Relaxed point defects in Sc2TeGa (P63/mmc)

Each is one defect in a periodic cell, named by the atoms that it adds and removes. Nearby atoms may have rearranged, and its site needn't be the most stable one. Unless it was free, the lattice is the bulk crystal's, which may come from another functional.

One Ga vacancy (Ga13Sc28Te14), relaxed in r2SCAN:
55
Lattice="-7.7454 -6.7077 0 9.6818 -3.3539 0 0 0 14.3031" pbc="T T T"
Ga 3.92 -6.738 0.007
Ga 1.886 -3.38 0.007
Ga 5.812 -3.297 0.007
Sc 0.018 -8.928 1.578
Sc -5.805 -5.613 1.578
Sc -1.936 -5.59 1.618
Sc 1.968 -5.606 1.648
Sc 5.808 -5.555 1.648
Sc 3.843 -2.255 1.648
Sc -0.022 -2.228 1.578
Te 1.944 -7.853 3.535
Te -1.928 -7.83 3.544
Te -3.881 -4.476 3.544
Te 0 -4.463 3.544
Te 7.765 -4.452 3.535
Te 1.909 -1.111 3.535
Te 3.873 -4.472 3.58
Sc 0 -8.94 5.478
Sc -5.806 -5.592 5.478
Sc -1.936 -5.59 5.463
Sc 1.926 -5.597 5.47
Sc 5.821 -5.595 5.47
Sc -0.003 -2.237 5.478
Sc 3.871 -2.223 5.47
Ga 3.871 -6.701 7.148
Ga 1.943 -3.356 7.148
Ga 5.804 -3.358 7.148
Ga -3.868 -6.703 7.155
Ga -0.006 -6.705 7.155
Ga -1.935 -3.361 7.155
Ga 0 0 7.152
Sc -1.935 -7.839 8.833
Sc 1.939 -7.824 8.825
Sc -3.885 -4.467 8.833
Sc 0.01 -4.464 8.833
Sc 3.873 -4.472 8.84
Sc 7.743 -4.47 8.825
Sc 1.936 -1.121 8.825
Te -1.936 -5.59 10.723
Te 0.027 -8.951 10.768
Te -5.829 -5.61 10.768
Te 1.936 -5.599 10.759
Te 5.817 -5.585 10.759
Te -0.007 -2.209 10.768
Te 3.865 -2.231 10.759
Sc -1.907 -7.807 12.655
Sc 1.959 -7.834 12.725
Sc -3.871 -4.507 12.655
Sc -0.031 -4.455 12.655
Sc 3.873 -4.472 12.685
Sc 7.741 -4.448 12.725
Sc 1.918 -1.133 12.725
Ga -3.875 -6.764 14.296
Ga 0.05 -6.682 14.296
Ga -1.984 -3.323 14.296
